Relaxed structures: I41md NbP(001) on P21/c Ag2SiS3(001)

4 cells of NbP(001) on 1 of Ag2SiS3(001), with [100] along [100]; the film is strained by −0.9% and −1.2% in the plane and +1.0% along its normal. The learned potential PET-MAD placed the film on the substrate, for up to three pairs of terminations. DFT then relaxed up to 6 Å on each side of the interface, with the rest of the substrate held and the rest of the film rigid, and the same atoms of each slab alone.

The interface (16 Ag, 20 Nb, 20 P, 24 S and 8 Si atoms), relaxed in r2SCAN+rVV10:
88
Lattice="6.5875 0 0 0 6.6115 0 0 0 50.4" pbc="T T F"
Ag 4.303 3.221 7.518
S 6.163 1.689 7.678
S 2.569 4.848 7.652
Ag 0.416 3.919 8.52
S 3.099 1.187 9.309
Si 5.276 1.073 9.476
Si 3.235 5.642 9.472
S 5.388 5.536 9.746
Ag 1.721 2.577 10.893
S 5.896 2.011 11.247
S 2.267 4.996 11.227
Ag 0.806 0.223 12.416
Ag 4.195 3.529 12.385
S 2.739 1.676 13.512
S 5.68 5.317 13.564
Ag 3.27 5.88 14.044
S 6.185 2.176 15.005
Si 1.756 2.28 15.264
Si 6.295 4.332 15.302
S 1.866 4.436 15.561
Ag 4.781 0.731 16.521
S 2.371 1.294 17.001
S 5.312 4.935 17.053
Ag 0.658 6.388 18.149
Ag 3.855 3.083 18.18
S 5.789 1.629 19.277
S 2.142 4.6 19.329
Ag 6.32 4.037 19.808
S 2.647 1.13 20.769
Si 4.806 1.026 21.028
Si 2.757 5.585 21.066
S 4.916 5.482 21.325
Ag 1.243 2.574 22.286
S 5.421 2.011 22.765
S 1.774 4.982 22.817
Ag 0.318 0.223 23.945
Ag 3.708 3.529 23.914
S 2.505 1.544 24.936
S 5.012 5.196 25.45
Ag 2.452 5.619 25.644
S 5.931 1.864 26.118
Si 1.397 2.171 26.599
Si 5.686 3.845 26.923
S 1.199 4.248 27.415
Ag 4.099 6.381 27.917
S 2.089 1.083 28.29
S 4.391 3.478 28.559
Ag 6.552 6.565 28.724
Nb 4.769 1.651 30.457
Nb 1.488 4.88 30.54
Nb 4.766 5.024 30.5
Nb 1.472 1.739 30.589
P 3.095 0.016 31.389
P 3.171 3.316 31.45
P 6.381 3.327 31.428
P 6.467 0.011 31.455
Nb 3.116 1.66 33.333
Nb 6.401 1.676 33.349
Nb 3.115 4.981 33.33
Nb 6.409 4.969 33.337
P 1.468 0.017 34.315
P 4.76 0.014 34.31
P 1.473 3.318 34.309
P 4.755 3.325 34.321
Nb 3.113 0.015 36.227
Nb 6.407 0.015 36.227
Nb 3.113 3.321 36.227
Nb 6.407 3.321 36.227
P 1.468 1.669 37.191
P 4.761 1.669 37.191
P 1.468 4.975 37.191
P 4.761 4.975 37.191
Nb 1.472 0.015 39.087
Nb 4.766 0.015 39.087
Nb 1.472 3.321 39.087
Nb 4.766 3.321 39.087
P 3.118 1.667 40.071
P 6.412 1.667 40.071
P 3.118 4.973 40.071
P 6.412 4.973 40.071
Nb 1.475 1.663 42.01
Nb 4.769 1.663 42.01
Nb 1.475 4.969 42.01
Nb 4.769 4.969 42.01
P 3.119 0.011 42.92
P 6.413 0.011 42.92
P 3.119 3.317 42.92
P 6.413 3.317 42.92

The strained slab of I41md NbP(001) alone (20 Nb and 20 P atoms), relaxed in r2SCAN+rVV10:
40
Lattice="6.5875 0 0 0 6.6115 0 0 0 25.6" pbc="T T F"
Nb 1.464 1.667 6.595
Nb 4.758 1.67 6.594
Nb 1.466 4.976 6.595
Nb 4.756 4.972 6.594
P 3.112 0.016 7.432
P 6.403 0.015 7.431
P 3.11 3.321 7.432
P 6.406 3.322 7.431
Nb 3.113 1.668 9.354
Nb 6.407 1.668 9.354
Nb 3.113 4.974 9.354
Nb 6.407 4.974 9.354
P 1.466 0.015 10.329
P 4.76 0.015 10.329
P 1.466 3.321 10.329
P 4.76 3.321 10.329
Nb 3.114 0.015 12.236
Nb 6.407 0.015 12.236
Nb 3.114 3.321 12.236
Nb 6.407 3.321 12.236
P 1.468 1.669 13.201
P 4.762 1.669 13.201
P 1.468 4.975 13.201
P 4.762 4.975 13.201
Nb 1.473 0.015 15.097
Nb 4.767 0.015 15.097
Nb 1.473 3.321 15.097
Nb 4.767 3.321 15.097
P 3.119 1.667 16.081
P 6.413 1.667 16.081
P 3.119 4.973 16.081
P 6.413 4.973 16.081
Nb 1.476 1.663 18.02
Nb 4.769 1.663 18.02
Nb 1.476 4.969 18.02
Nb 4.769 4.969 18.02
P 3.12 0.011 18.93
P 6.414 0.011 18.93
P 3.12 3.316 18.93
P 6.414 3.316 18.93

The interface (16 Ag, 20 Nb, 20 P, 24 S and 8 Si atoms), relaxed in r2SCAN+rVV10:
88
Lattice="6.5875 0 0 0 6.6115 0 0 0 50.4" pbc="T T F"
Ag 1.052 6.537 7.485
S 6.018 1.668 7.561
S 2.569 4.672 7.705
Ag 0.326 3.821 8.492
S 3.085 1.165 9.267
Si 5.247 1.034 9.401
Si 3.2 5.605 9.472
S 5.347 5.491 9.714
Ag 1.731 2.574 10.857
S 5.893 2.005 11.151
S 2.252 4.991 11.245
Ag 4.195 3.529 12.344
Ag 0.806 0.223 12.374
S 2.739 1.676 13.471
S 5.68 5.317 13.523
Ag 3.27 5.88 14.003
S 6.185 2.176 14.963
Si 1.756 2.28 15.222
Si 6.295 4.332 15.26
S 1.866 4.436 15.519
Ag 4.781 0.731 16.48
S 2.371 1.294 16.96
S 5.312 4.935 17.011
Ag 3.855 3.083 18.139
Ag 0.658 6.388 18.108
S 5.789 1.629 19.235
S 2.142 4.6 19.287
Ag 6.32 4.037 19.767
S 2.647 1.13 20.727
Si 4.806 1.026 20.987
Si 2.757 5.585 21.024
S 4.916 5.482 21.283
Ag 1.243 2.574 22.244
S 5.421 2.011 22.724
S 1.774 4.982 22.776
Ag 0.318 0.223 23.903
Ag 3.708 3.529 23.872
S 4.96 5.68 25.013
S 1.974 1.491 25.45
Ag 2.417 5.514 25.637
S 5.213 2.516 26.118
Si 5.589 4.552 26.654
Si 0.602 2.179 26.9
S 1.079 4.26 27.444
Ag 3.098 0.485 27.917
S 4.484 5.147 28.369
S 0.22 0.892 28.543
Ag 3.351 2.95 28.699
Nb 1.787 1.148 30.48
Nb 5.017 1.194 30.451
Nb 5.03 4.356 30.629
Nb 1.719 4.452 30.564
P 0.137 2.786 31.443
P 0.066 6.102 31.43
P 3.39 6.096 31.434
P 3.349 2.789 31.522
Nb 0.119 1.135 33.358
Nb 3.408 1.127 33.395
Nb 0.12 4.443 33.357
Nb 3.406 4.457 33.372
P 1.76 2.791 34.347
P 5.059 2.794 34.339
P 1.756 6.099 34.339
P 5.062 6.097 34.342
Nb 0.116 2.786 36.255
Nb 3.41 2.786 36.255
Nb 0.116 6.092 36.255
Nb 3.41 6.092 36.255
P 1.764 1.135 37.219
P 5.058 1.135 37.219
P 1.764 4.441 37.219
P 5.058 4.441 37.219
Nb 1.769 2.787 39.115
Nb 5.063 2.787 39.115
Nb 1.769 6.092 39.115
Nb 5.063 6.092 39.115
P 0.121 1.133 40.099
P 3.415 1.133 40.099
P 0.121 4.438 40.099
P 3.415 4.438 40.099
Nb 1.772 1.129 42.039
Nb 5.066 1.129 42.039
Nb 1.772 4.434 42.039
Nb 5.066 4.434 42.039
P 0.122 2.782 42.948
P 3.416 2.782 42.948
P 0.122 6.088 42.948
P 3.416 6.088 42.948
